Relaxed structures from a DFT study of P substituting for Al at the coincidence interface of Al3Sc(111) with O-terminated α-quartz SiO2(0001)

They can include metastable forms and reference structures, such as a clean host or a free molecule. Learned potentials proposed many of the starting structures, and made any amorphous part.

A periodic cell (Al59O48PSc20Si20), relaxed in r2SCAN with the first 24 atoms held:
148
Lattice="8.6688 5.0049 0 -8.6688 5.0049 0 -0.9895 0.6145 26.0755" pbc="T T T"
Si -1.861 3.516 21.544
Si -6.321 6.066 21.567
Si 2.376 6.011 21.687
Si -1.43 8.113 21.749
O 2.099 2.583 21.96
O -2.145 4.993 22.058
O 1.904 7.372 22.425
O -1.345 9.436 22.685
O -1.459 2.54 22.798
O 2.559 5.065 23.048
O -6.461 5.19 22.994
O -0.917 7.055 22.97
Al 2.22 3.282 23.623
Al -2.137 5.674 23.707
Al 2.312 8.431 23.849
Sc 6.624 5.895 24.072
Al -0.446 3.307 24.202
Sc 0.767 5.935 24.161
Al -0.732 8.459 24.285
Al -3.807 3.241 24.42
Al 3.835 5.717 24.376
Sc -4.898 5.806 24.434
Al -7.719 5.936 24.428
Al -3.647 8.241 24.405
Sc -1.07 3.612 0.397
Al 3.328 6.043 0.428
Sc 1.823 8.501 0.448
Al 0.35 1.079 0.512
Al 1.846 3.606 0.498
Al 0.37 6.056 0.501
Al -1.106 8.583 0.479
Al -3.956 3.56 0.642
Al -5.408 6.029 0.583
Al 6.185 6.037 0.576
Al -2.53 6.085 0.623
Sc 4.683 3.519 0.661
Al -1.059 1.904 2.863
Sc 1.828 1.899 2.883
Al -5.414 4.381 2.905
Al -2.5 4.373 2.906
Al 0.366 4.396 2.869
Al 3.24 4.405 2.905
Al 6.158 4.399 2.938
Al -3.952 6.879 2.948
Sc -1.061 6.915 2.886
Al 1.82 6.892 2.877
Sc 4.701 6.874 2.915
Al 0.382 9.409 2.874
Al -2.498 2.738 5.25
Al 0.383 2.745 5.245
Al -6.835 5.234 5.243
Al 0.387 7.745 5.24
Al 3.267 2.738 5.279
Sc -3.947 5.223 5.282
Al -1.062 5.237 5.265
Sc 1.821 5.249 5.267
Al 4.708 5.231 5.289
Sc 7.609 5.247 5.251
Al -2.507 7.732 5.284
Al 3.286 7.723 5.284
Al 0.378 1.038 7.556
Al -3.951 3.556 7.645
Al 1.824 3.599 7.62
Al -5.404 6.066 7.612
Al 0.374 6.072 7.62
Al 6.13 6.06 7.576
Al -1.056 8.572 7.589
Sc 1.828 8.56 7.626
Sc -1.061 3.554 7.658
Sc 4.708 3.573 7.694
Al -2.542 6.044 7.651
Al 3.269 6.065 7.69
P -1.063 2.019 9.814
Sc 1.709 1.937 9.881
Al -5.401 4.378 9.94
Al 6.357 4.509 9.947
Sc -1.066 6.912 9.93
Al -3.995 6.834 10.014
Sc 4.84 6.921 10.003
Al 0.413 9.364 10.001
Al 0.44 4.507 10.061
Al -2.398 4.376 10.19
Al 3.253 4.426 10.238
Al 1.823 6.861 10.192
Al -6.978 5.399 12.117
Al 5.171 4.961 12.233
Al -2.542 7.616 12.172
Sc -0.828 1.877 12.402
Al 2.228 3.005 12.453
Sc -4.132 4.85 12.467
Al 2.468 7.959 12.482
Al -0.066 6.748 12.586
O 0.601 3.304 13.229
O -8.461 5.327 13.356
O 5.871 6.23 13.427
O -3.367 6.518 13.389
O -4.699 3.027 13.509
O 1.052 7.873 13.721
O -0.503 5.588 13.811
O 3.18 3.061 13.936
Si 4.762 6.924 14.416
Si 0.172 4.305 14.455
Si -4.351 7.137 14.539
Si 0.392 9.184 14.499
O 3.734 5.792 14.951
O -0.999 8.655 15.107
O -4.976 5.765 15.165
O -0.84 3.327 15.267
O 1.351 4.768 15.448
O -3.461 7.878 15.649
O -3.28 2.661 15.696
O -7.39 4.833 15.684
Si 2.652 5.425 16.113
Si -6.04 5.45 16.34
Si -2.065 8.341 16.284
Si -1.947 3.194 16.43
O 2.277 6.818 16.869
O -2.224 4.641 17.067
O 6.313 4.709 17.075
O 3.22 4.356 17.187
O -6.269 6.802 17.2
O -5.426 4.294 17.269
O -1.507 7.192 17.274
O -1.465 2.134 17.552
Si 2.815 7.901 17.944
Si 2.805 3.089 18.11
Si -1.691 5.795 18.068
Si 6.998 5.66 18.182
O 4.139 7.314 18.642
O -0.251 10.007 18.568
O -0.253 5.372 18.656
O 1.519 3.472 18.996
O 1.67 8.211 19.038
O -4.613 7.77 19.087
O -2.779 5.925 19.249
O 6.037 5.732 19.488
Si 0.593 9.215 19.697
Si 0.456 4.411 19.753
Si 4.86 6.742 19.962
Si -3.775 6.839 20.126
O -0.645 3.481 20.462
O -0.385 8.243 20.538
O -7.368 5.361 20.569
O -3.187 2.923 20.829
O 1.175 5.389 20.828
O 3.75 5.981 20.86
O -4.818 5.907 20.951
O -2.882 7.76 21.133

A periodic cell (Al59O48PSc20Si20), relaxed in r2SCAN with the first 24 atoms held:
148
Lattice="8.6688 5.0049 0 -8.6688 5.0049 0 -0.9895 0.6145 26.0755" pbc="T T T"
Si -1.861 3.516 21.544
Si -6.321 6.066 21.567
Si 2.376 6.011 21.687
Si -1.43 8.113 21.749
O 2.099 2.583 21.96
O -2.145 4.993 22.058
O 1.904 7.372 22.425
O -1.345 9.436 22.685
O -1.459 2.54 22.798
O 2.559 5.065 23.048
O -6.461 5.19 22.994
O -0.917 7.055 22.97
Al 2.22 3.282 23.623
Al -2.137 5.674 23.707
Al 2.312 8.431 23.849
Sc 6.624 5.895 24.072
Al -0.446 3.307 24.202
Sc 0.767 5.935 24.161
Al -0.732 8.459 24.285
Al -3.807 3.241 24.42
Al 3.835 5.717 24.376
Sc -4.898 5.806 24.434
Al -7.719 5.936 24.428
Al -3.647 8.241 24.405
Sc -1.068 3.587 0.396
Al 3.326 6.018 0.434
Sc 1.825 8.477 0.439
Al 0.351 1.055 0.514
Al 1.848 3.579 0.497
Al 0.374 6.032 0.502
Al -1.105 8.562 0.48
Al -3.956 3.536 0.64
Al -5.407 6.004 0.587
Al 6.188 6.015 0.575
Al -2.525 6.063 0.619
Sc 4.684 3.494 0.657
Al -1.055 1.863 2.87
Sc 1.829 1.858 2.888
Al -5.412 4.341 2.901
Al -2.496 4.334 2.899
Al 0.376 4.355 2.862
Al 3.249 4.362 2.908
Al 6.162 4.357 2.937
Al -3.95 6.845 2.947
Sc 4.707 6.835 2.915
Sc -1.056 6.873 2.881
Al 1.825 6.852 2.875
Al 0.384 9.368 2.87
Al 0.389 2.679 5.248
Al -6.836 5.174 5.246
Al -1.057 5.175 5.242
Al 0.399 7.685 5.23
Al -2.501 2.673 5.259
Al 3.275 2.676 5.272
Sc -3.944 5.164 5.27
Sc 1.836 5.184 5.266
Al 4.719 5.174 5.285
Sc 7.611 5.181 5.259
Al -2.5 7.672 5.276
Al 3.292 7.667 5.279
Al 0.378 0.986 7.602
Sc -1.055 3.508 7.601
Al 1.827 3.519 7.624
Al -5.391 5.988 7.592
Al -2.532 5.972 7.626
Al 0.387 5.995 7.598
Al 6.134 6.017 7.62
Al -1.052 8.518 7.6
Sc 1.837 8.473 7.611
Al -3.944 3.49 7.663
Sc 4.711 3.482 7.688
Al 3.303 6.003 7.682
Sc -1.04 6.815 9.847
Al -1.053 1.775 9.907
Sc 1.854 1.868 9.888
Al -5.398 4.313 9.939
Al 6.299 4.389 9.972
Al 0.447 9.364 9.959
Al -2.409 4.234 10.131
Al 0.381 4.329 10.08
Al -3.916 6.77 10.095
Sc 4.707 6.821 10.101
Al 3.285 4.342 10.192
Al 1.769 6.749 10.19
P -2.218 7.833 11.845
Al -6.966 5.398 12.139
Al 2.34 3.008 12.358
Al 4.884 4.431 12.481
Sc -4.069 4.657 12.473
Al 2.368 7.955 12.456
Al -0.142 6.779 12.57
Sc -0.653 2.086 12.678
O -4.774 2.854 13.449
O 0.932 3.387 13.424
O -8.496 5.369 13.393
O 3.783 3.254 13.515
O 5.526 5.766 13.51
O 0.931 7.898 13.714
O -0.49 5.57 13.753
O -3.486 5.913 13.81
Si 4.56 6.71 14.405
Si 0.164 4.346 14.497
Si -4.346 7.038 14.517
Si 0.251 9.187 14.514
O -0.989 3.245 14.967
O 3.388 5.769 15.011
O -1.159 8.626 15.042
O -5.67 6.317 15.119
O -3.356 2.484 15.61
O -3.552 7.761 15.713
O -7.661 4.815 15.801
O 1.053 4.786 15.758
Si -2.007 3.088 16.258
Si 2.456 5.398 16.279
Si -2.138 8.255 16.276
Si -6.316 5.537 16.366
O -5.473 4.294 16.985
O -2.173 4.531 16.954
O 6.25 4.6 17.106
O 2.203 6.777 17.077
O 3.117 4.239 17.188
O -1.51 7.093 17.207
O -1.438 2.033 17.341
O -6.478 6.675 17.504
Si 2.819 8.018 17.911
Si -1.709 5.694 17.999
Si 6.953 5.637 18.117
Si 2.751 3.029 18.208
O 4.179 7.532 18.619
O -0.312 10.024 18.585
O -0.283 5.331 18.653
O 1.731 8.418 19.024
O 1.558 3.523 19.143
O -4.591 7.739 19.081
O -2.83 5.828 19.159
O 5.978 5.823 19.396
Si 0.567 9.286 19.714
Si 0.429 4.437 19.801
Si 4.823 6.826 19.919
Si -3.76 6.773 20.092
O -0.672 3.466 20.45
O -7.441 5.44 20.604
O -0.36 8.26 20.55
O 3.681 6.022 20.751
O -3.212 2.923 20.877
O 1.104 5.427 20.89
O -4.83 5.874 20.927
O -2.842 7.693 21.081

A slab (Al59O48PSc20Si20, net moment 1.3 μB), relaxed in r2SCAN with the first 24 atoms held:
148
Lattice="8.6688 5.0049 0 -8.6688 5.0049 0 0 0 38.53" pbc="T T F"
Si -1.861 3.516 15.063
Si -6.321 6.066 15.087
Si 2.376 6.011 15.206
Si -1.43 8.113 15.268
O 2.099 2.583 15.479
O -2.145 4.993 15.578
O 1.904 7.372 15.944
O 7.324 4.431 16.205
O -1.459 2.54 16.318
O -6.461 5.19 16.513
O -0.917 7.055 16.489
O 2.559 5.065 16.567
Al 2.22 3.282 17.142
Al -2.137 5.674 17.226
Al 2.312 8.431 17.369
Sc 6.624 5.895 17.591
Al -0.446 3.307 17.721
Sc 0.767 5.935 17.681
Al -0.732 8.459 17.805
Al 0.95 0.931 17.948
Al -3.807 3.241 17.94
Al 5.022 3.236 17.925
Al 3.835 5.717 17.895
Sc -4.898 5.806 17.953
O -3.622 6.888 6.499
O 5.608 6.528 6.588
O 0.319 4.588 6.687
O 1.135 9.068 6.749
O 3.016 3.185 7.556
O 6.407 5.559 7.601
O 1.836 8.012 7.75
Si -4.369 7.159 7.884
O 1.749 2.62 8.003
Si 0.68 3.915 8.087
Si 5.177 6.474 8.146
Si 0.676 9.009 8.298
O 3.818 5.802 8.624
O -4.994 5.879 8.666
O -0.74 8.432 8.748
O -0.55 3.215 8.883
O -3.351 7.87 8.942
O 1.305 5.028 9.096
O -3.139 2.672 9.156
O -7.522 5.138 9.35
Si 2.667 5.578 9.722
Si -2.022 8.302 9.71
Si -6.055 5.65 9.84
Si -1.786 3.174 9.89
O 2.304 6.989 10.437
O -2.106 4.619 10.539
O 6.356 4.72 10.455
O 2.458 1.958 10.777
O -5.456 4.48 10.8
O 3.226 4.531 10.847
O -1.649 7.219 10.862
O -1.449 2.135 11.102
Si 2.853 8.083 11.474
Si 6.972 5.641 11.628
Si -1.724 5.784 11.573
Si 2.835 3.216 11.694
O 8.357 4.976 12.12
O 4.175 7.496 12.188
O -0.291 5.449 12.253
O 1.541 3.552 12.599
O 1.724 8.306 12.619
O 4.067 2.843 12.694
O -2.842 5.86 12.758
O 5.951 5.702 12.912
Si 0.579 9.247 13.227
Si 0.431 4.46 13.298
Si 4.848 6.76 13.435
Si -3.779 6.827 13.635
O -0.648 3.489 14
O -7.425 5.407 14.133
O -0.358 8.246 14.097
O 3.714 5.997 14.337
O -3.177 2.853 14.414
O 1.112 5.4 14.446
O -4.818 5.903 14.5
O -2.872 7.712 14.687
Sc -2.069 4.222 19.996
Al 2.331 6.653 20.021
Sc 0.825 9.113 20.043
Al -0.651 1.691 20.107
Al 0.843 4.215 20.103
Al 6.563 4.192 20.08
Al -0.626 6.666 20.103
Al 2.265 1.634 20.181
Al -4.955 4.171 20.239
Al 5.188 6.649 20.174
Al -3.531 6.697 20.223
Sc 3.681 4.126 20.25
Al -2.069 2.507 22.468
Sc 0.819 2.507 22.491
Al 3.711 2.477 22.538
Al -6.421 4.99 22.503
Al -3.508 4.982 22.507
Al -0.636 5.005 22.461
Al 2.239 5.01 22.499
Al 5.155 5.009 22.528
Al 8.045 5.012 22.472
Sc -2.064 7.522 22.488
Al 0.813 7.5 22.469
Sc 3.696 7.483 22.511
Sc 0.812 5.843 24.845
Al -0.62 8.346 24.844
Al 0.81 0.843 24.857
Al -3.521 3.339 24.86
Al -0.63 3.337 24.867
Al 2.241 3.333 24.873
Al 5.156 3.333 24.858
Sc -4.973 5.834 24.874
Al -2.072 5.84 24.857
Al 3.702 5.845 24.865
Sc 6.598 5.843 24.855
Al 2.255 8.339 24.86
Al -4.978 4.192 27.247
Sc -2.096 4.178 27.206
Sc 3.702 4.178 27.195
Al 6.603 4.18 27.212
Al -3.529 6.669 27.214
Al -0.622 6.653 27.24
Al 2.245 6.672 27.225
Al 5.16 6.677 27.229
Sc 0.815 9.174 27.208
Al -0.626 1.685 27.268
Al 2.234 1.682 27.254
Al 0.799 4.167 27.266
Al 3.725 2.57 29.537
Al -2.05 2.554 29.622
Al -6.462 4.95 29.642
Al 2.217 5.032 29.597
Al 5.126 5.03 29.558
Al 8.052 4.984 29.592
Sc -2.123 7.514 29.552
Sc 3.72 7.519 29.582
Al -3.519 5.009 29.665
Al -0.627 5.013 29.66
Al 0.777 7.438 29.668
Sc 0.842 2.481 29.766
P 2.525 3.526 31.647
Al -0.615 8.325 31.826
Al 5.072 3.454 31.912
Al 3.641 5.722 31.862
Sc 6.587 5.847 31.88
Sc -5.175 6.052 31.908
Al 2.165 8.264 31.9
Al 0.73 0.506 32.145

A slab (Al59O48PSc20Si20, net moment 1.6 μB), relaxed in r2SCAN with the first 24 atoms held:
148
Lattice="8.6688 5.0049 0 -8.6688 5.0049 0 0 0 38.53" pbc="T T F"
Si -1.861 3.516 15.063
Si -6.321 6.066 15.087
Si 2.376 6.011 15.206
Si -1.43 8.113 15.268
O 2.099 2.583 15.479
O -2.145 4.993 15.578
O 1.904 7.372 15.944
O 7.324 4.431 16.205
O -1.459 2.54 16.318
O -6.461 5.19 16.513
O -0.917 7.055 16.489
O 2.559 5.065 16.567
Al 2.22 3.282 17.142
Al -2.137 5.674 17.226
Al 2.312 8.431 17.369
Sc 6.624 5.895 17.591
Al -0.446 3.307 17.721
Sc 0.767 5.935 17.681
Al -0.732 8.459 17.805
Al 0.95 0.931 17.948
Al -3.807 3.241 17.94
Al 5.022 3.236 17.925
Al 3.835 5.717 17.895
Sc -4.898 5.806 17.953
O -3.62 6.888 6.5
O 5.608 6.529 6.588
O 0.318 4.587 6.686
O 1.133 9.067 6.749
O 3.016 3.184 7.555
O 6.408 5.56 7.6
O 1.834 8.011 7.75
Si -4.37 7.158 7.884
O 1.749 2.619 8.003
Si 0.68 3.915 8.087
Si 5.178 6.474 8.146
Si 0.674 9.009 8.298
O 3.819 5.802 8.624
O -4.994 5.879 8.666
O -0.741 8.433 8.748
O -0.55 3.215 8.883
O -3.352 7.87 8.943
O 1.306 5.028 9.094
O -3.138 2.672 9.157
O -7.523 5.137 9.35
Si 2.667 5.577 9.721
Si -2.023 8.302 9.711
Si -6.056 5.649 9.84
Si -1.785 3.174 9.89
O 2.304 6.988 10.437
O -2.106 4.619 10.539
O 6.356 4.72 10.456
O 2.457 1.957 10.777
O -5.456 4.479 10.8
O 3.226 4.53 10.846
O -1.649 7.219 10.863
O -1.449 2.135 11.103
Si 2.853 8.082 11.473
Si 6.972 5.641 11.628
Si -1.724 5.784 11.573
Si 2.835 3.216 11.694
O 8.357 4.976 12.12
O 4.175 7.495 12.188
O -0.291 5.449 12.253
O 1.541 3.552 12.599
O 1.724 8.306 12.619
O 4.067 2.843 12.694
O -2.842 5.86 12.759
O 5.951 5.703 12.912
Si 0.579 9.246 13.227
Si 0.431 4.46 13.298
Si 4.848 6.76 13.435
Si -3.779 6.827 13.635
O -0.648 3.489 14
O -7.425 5.407 14.133
O -0.358 8.246 14.097
O 3.714 5.998 14.337
O -3.177 2.854 14.414
O 1.112 5.4 14.446
O -4.817 5.903 14.5
O -2.872 7.712 14.687
Sc -2.069 4.224 19.995
Al 2.33 6.655 20.023
Sc 0.826 9.114 20.046
Al -0.65 1.693 20.105
Al 0.844 4.218 20.102
Al 6.564 4.193 20.077
Al -0.625 6.667 20.102
Al 2.266 1.636 20.18
Al -4.954 4.17 20.241
Al -3.532 6.698 20.223
Al 5.189 6.652 20.174
Sc 3.683 4.129 20.253
Al -2.069 2.51 22.466
Sc 0.822 2.51 22.486
Al 3.712 2.481 22.54
Al -6.419 4.991 22.505
Al -3.507 4.982 22.506
Al -0.634 5.008 22.459
Al 2.24 5.012 22.501
Al 5.156 5.012 22.53
Al 8.047 5.014 22.473
Sc -2.065 7.525 22.485
Al 0.814 7.502 22.473
Sc 3.695 7.484 22.517
Al 0.812 0.839 24.848
Sc 0.818 5.849 24.849
Sc 6.596 5.849 24.849
Al -0.62 8.349 24.843
Al -3.528 3.337 24.865
Al -0.628 3.342 24.852
Al 2.249 3.339 24.868
Al 5.154 3.336 24.858
Sc -4.97 5.829 24.873
Al -2.07 5.846 24.85
Al 3.702 5.849 24.881
Al 2.26 8.338 24.879
Al -0.643 1.69 27.221
Al 2.254 1.669 27.23
Sc -2.077 4.185 27.188
Al 0.809 4.196 27.24
Sc 3.696 4.168 27.218
Al 6.6 4.178 27.189
Al -3.53 6.66 27.209
Al -0.61 6.669 27.226
Al 5.13 6.691 27.249
Sc 0.802 9.181 27.22
Al -4.975 4.157 27.266
Al 2.263 6.684 27.284
Al 3.726 2.479 29.544
Al 5.118 4.963 29.531
Sc -2.085 7.517 29.511
Sc 0.825 2.528 29.593
Al -2.054 2.58 29.567
Al -6.471 4.973 29.618
Al -3.481 5 29.598
Al 8.022 5.046 29.573
Al -0.615 5.038 29.673
Al 2.211 5.015 29.69
Al 0.775 7.47 29.78
Sc 3.727 7.502 29.772
P 3.874 5.482 31.743
Sc 6.445 5.975 31.822
Al 5.13 3.316 31.889
Al 2.477 3.367 31.856
Sc -4.988 5.795 31.879
Al -0.674 8.56 31.898
Al 0.745 0.807 31.979
Al 2.066 8.48 31.995

A slab (Al59O48PSc20Si20, net moment 1.6 μB), relaxed in r2SCAN with the first 24 atoms held:
148
Lattice="8.6688 5.0049 0 -8.6688 5.0049 0 0 0 38.53" pbc="T T F"
Si -1.861 3.516 15.063
Si -6.321 6.066 15.087
Si 2.376 6.011 15.206
Si -1.43 8.113 15.268
O 2.099 2.583 15.479
O -2.145 4.993 15.578
O 1.904 7.372 15.944
O 7.324 4.431 16.205
O -1.459 2.54 16.318
O -6.461 5.19 16.513
O -0.917 7.055 16.489
O 2.559 5.065 16.567
Al 2.22 3.282 17.142
Al -2.137 5.674 17.226
Al 2.312 8.431 17.369
Sc 6.624 5.895 17.591
Al -0.446 3.307 17.721
Sc 0.767 5.935 17.681
Al -0.732 8.459 17.805
Al 0.95 0.931 17.948
Al -3.807 3.241 17.94
Al 5.022 3.236 17.925
Al 3.835 5.717 17.895
Sc -4.898 5.806 17.953
O -3.617 6.886 6.5
O 5.62 6.515 6.592
O 0.321 4.587 6.686
O 1.125 9.078 6.746
O 3.018 3.183 7.553
O 6.415 5.553 7.615
O 1.834 8.02 7.739
Si -4.367 7.157 7.883
O 1.751 2.621 8.003
Si 0.682 3.916 8.087
Si 5.182 6.472 8.149
Si 0.674 9.012 8.297
O 3.821 5.803 8.624
O -4.993 5.879 8.665
O -0.736 8.427 8.753
O -0.547 3.216 8.884
O -3.35 7.869 8.942
O 1.308 5.029 9.094
O -3.136 2.675 9.154
O -7.522 5.139 9.35
Si 2.669 5.579 9.721
Si -2.022 8.302 9.711
Si -6.055 5.651 9.839
Si -1.784 3.176 9.89
O 2.306 6.991 10.434
O -2.105 4.621 10.538
O 6.357 4.722 10.454
O 2.458 1.961 10.774
O -5.456 4.483 10.802
O 3.228 4.534 10.848
O -1.652 7.221 10.867
O -1.45 2.137 11.102
Si 2.853 8.085 11.473
Si 6.971 5.643 11.627
Si -1.725 5.785 11.574
Si 2.835 3.218 11.694
O 8.356 4.978 12.121
O 4.175 7.498 12.188
O -0.291 5.449 12.253
O 1.541 3.553 12.599
O 1.722 8.306 12.617
O 4.067 2.842 12.693
O -2.842 5.858 12.76
O 5.95 5.703 12.91
Si 0.579 9.247 13.227
Si 0.431 4.461 13.298
Si 4.847 6.761 13.435
Si -3.779 6.827 13.635
O -0.648 3.489 14
O -7.424 5.407 14.132
O -0.358 8.246 14.097
O 3.714 5.998 14.336
O -3.177 2.853 14.414
O 1.112 5.4 14.446
O -4.817 5.903 14.501
O -2.871 7.712 14.686
Sc -2.07 4.224 19.995
Al 2.33 6.654 20.022
Sc 0.824 9.114 20.044
Al -0.651 1.692 20.104
Al 0.843 4.218 20.101
Al 6.563 4.192 20.08
Al -0.627 6.667 20.104
Al 2.265 1.635 20.179
Al -4.955 4.17 20.239
Al -3.532 6.698 20.224
Al 5.187 6.651 20.174
Sc 3.68 4.128 20.251
Al -2.07 2.508 22.466
Sc 0.818 2.51 22.481
Al 3.711 2.479 22.536
Al -6.422 4.991 22.5
Al -3.507 4.984 22.507
Al -0.637 5.008 22.461
Al 2.236 5.013 22.497
Al 5.154 5.009 22.531
Al 8.045 5.012 22.475
Sc -2.066 7.523 22.493
Al 0.812 7.503 22.473
Sc 3.694 7.484 22.512
Al 0.808 0.838 24.842
Sc 0.808 5.852 24.849
Al -3.52 3.341 24.86
Al -0.637 3.342 24.853
Al 2.242 3.338 24.855
Al 5.162 3.331 24.866
Sc -4.965 5.836 24.867
Sc 6.593 5.84 24.854
Al -2.07 5.85 24.871
Al 3.7 5.85 24.867
Al -0.626 8.347 24.858
Al 2.254 8.344 24.864
Al -0.662 1.663 27.233
Al 2.245 1.671 27.197
Al -4.961 4.187 27.238
Sc -2.079 4.167 27.211
Al 0.792 4.203 27.231
Sc 3.686 4.172 27.188
Al 6.593 4.159 27.237
Al -3.511 6.676 27.244
Al 2.241 6.68 27.248
Al 5.144 6.676 27.228
Sc 0.818 9.186 27.218
Al -0.641 6.68 27.28
Sc 0.786 2.481 29.53
Al 3.636 2.563 29.501
Al 5.022 5.019 29.536
Al -6.413 4.999 29.602
Al -3.461 5 29.604
Al 2.157 5.031 29.606
Al 8.049 4.997 29.622
Sc 3.742 7.528 29.616
Al -2.059 2.511 29.669
Al -0.625 5.032 29.693
Al 0.816 7.484 29.729
Sc -2.145 7.57 29.732
P 4.766 3.419 31.748
Sc -4.855 6.017 31.82
Al 2.204 3.478 31.873
Sc 6.396 5.514 31.901
Al 3.391 5.786 31.937
Al 2.271 8.482 31.918
Al 0.888 0.806 31.986
Al -0.386 8.448 31.979

A slab (Al59O48PSc20Si20, net moment 1.6 μB), relaxed in r2SCAN with the first 24 atoms held:
148
Lattice="8.6688 5.0049 0 -8.6688 5.0049 0 0 0 38.53" pbc="T T F"
Si -1.861 3.516 15.063
Si -6.321 6.066 15.087
Si 2.376 6.011 15.206
Si -1.43 8.113 15.268
O 2.099 2.583 15.479
O -2.145 4.993 15.578
O 1.904 7.372 15.944
O 7.324 4.431 16.205
O -1.459 2.54 16.318
O -6.461 5.19 16.513
O -0.917 7.055 16.489
O 2.559 5.065 16.567
Al 2.22 3.282 17.142
Al -2.137 5.674 17.226
Al 2.312 8.431 17.369
Sc 6.624 5.895 17.591
Al -0.446 3.307 17.721
Sc 0.767 5.935 17.681
Al -0.732 8.459 17.805
Al 0.95 0.931 17.948
Al -3.807 3.241 17.94
Al 5.022 3.236 17.925
Al 3.835 5.717 17.895
Sc -4.898 5.806 17.953
O -3.62 6.888 6.499
O 5.617 6.518 6.592
O 0.318 4.586 6.687
O 1.128 9.077 6.746
O 3.017 3.184 7.555
O 6.414 5.555 7.612
O 1.834 8.018 7.74
Si -4.368 7.158 7.884
O 1.75 2.62 8.003
Si 0.681 3.915 8.087
Si 5.181 6.472 8.148
Si 0.674 9.012 8.296
O 3.82 5.802 8.624
O -4.993 5.879 8.666
O -0.738 8.43 8.751
O -0.548 3.215 8.885
O -3.35 7.869 8.942
O 1.307 5.029 9.094
O -3.137 2.674 9.155
O -7.522 5.138 9.35
Si 2.669 5.578 9.721
Si -2.022 8.302 9.71
Si -6.055 5.65 9.84
Si -1.785 3.175 9.89
O 2.305 6.99 10.435
O -2.106 4.62 10.538
O 6.356 4.721 10.455
O 2.458 1.959 10.775
O -5.456 4.481 10.801
O 3.227 4.532 10.848
O -1.65 7.22 10.864
O -1.451 2.136 11.103
Si 2.853 8.084 11.473
Si 6.971 5.642 11.628
Si -1.724 5.784 11.573
Si 2.835 3.217 11.694
O 8.356 4.977 12.121
O 4.175 7.496 12.188
O -0.291 5.449 12.253
O 1.541 3.553 12.599
O 1.723 8.306 12.618
O 4.067 2.842 12.694
O -2.842 5.86 12.759
O 5.95 5.702 12.911
Si 0.579 9.247 13.227
Si 0.431 4.46 13.298
Si 4.847 6.761 13.435
Si -3.779 6.827 13.635
O -0.648 3.489 14
O -7.424 5.407 14.133
O -0.358 8.246 14.097
O 3.714 5.997 14.337
O -3.177 2.853 14.413
O 1.112 5.4 14.446
O -4.817 5.903 14.5
O -2.871 7.712 14.686
Sc -2.069 4.222 19.996
Al 2.33 6.653 20.023
Sc 0.826 9.113 20.045
Al -0.651 1.692 20.106
Al 0.843 4.215 20.105
Al 6.563 4.19 20.079
Al -0.625 6.665 20.102
Al 2.266 1.635 20.181
Al -4.954 4.17 20.239
Al 5.188 6.65 20.174
Al -3.531 6.696 20.223
Sc 3.681 4.125 20.25
Al -2.068 2.507 22.467
Sc 0.821 2.507 22.491
Al 3.711 2.479 22.54
Al -6.418 4.99 22.503
Al -3.507 4.982 22.508
Al -0.633 5.004 22.462
Al 2.242 5.008 22.502
Al 5.153 5.006 22.529
Al 8.045 5.012 22.47
Sc -2.063 7.521 22.487
Al 0.815 7.497 22.469
Sc 3.696 7.481 22.513
Al 0.814 0.846 24.849
Sc 0.818 5.84 24.849
Sc 6.599 5.844 24.847
Al -0.625 8.341 24.836
Al -3.518 3.335 24.861
Al -0.625 3.34 24.869
Al 2.251 3.336 24.881
Al 5.152 3.332 24.863
Sc -4.971 5.833 24.874
Al -2.073 5.839 24.858
Al 3.705 5.837 24.875
Al 2.262 8.334 24.858
Al -0.63 1.686 27.242
Al 2.244 1.681 27.248
Al -4.968 4.176 27.234
Sc -2.086 4.182 27.209
Sc 3.704 4.174 27.229
Al 6.589 4.168 27.189
Al -3.543 6.661 27.232
Al -0.62 6.652 27.229
Al 2.251 6.662 27.25
Al 5.159 6.678 27.237
Sc 0.81 9.172 27.18
Al 0.806 4.17 27.284
Al -6.467 4.905 29.541
Al 8.051 4.932 29.5
Sc -2.118 7.515 29.532
Al 3.693 2.533 29.623
Al -2.051 2.573 29.595
Al 5.133 5.022 29.604
Al 0.776 7.426 29.607
Sc 3.734 7.546 29.616
Sc 0.825 2.428 29.733
Al -3.511 5.027 29.672
Al -0.609 5.009 29.691
Al 2.227 5.039 29.729
P 0.688 0.469 31.747
Sc 6.79 5.87 31.814
Al 3.819 5.801 31.917
Sc -5.35 5.857 31.906
Al 2.048 8.126 31.934
Al -0.543 8.238 31.865
Al 5.151 3.434 31.99
Al 2.462 3.514 31.97
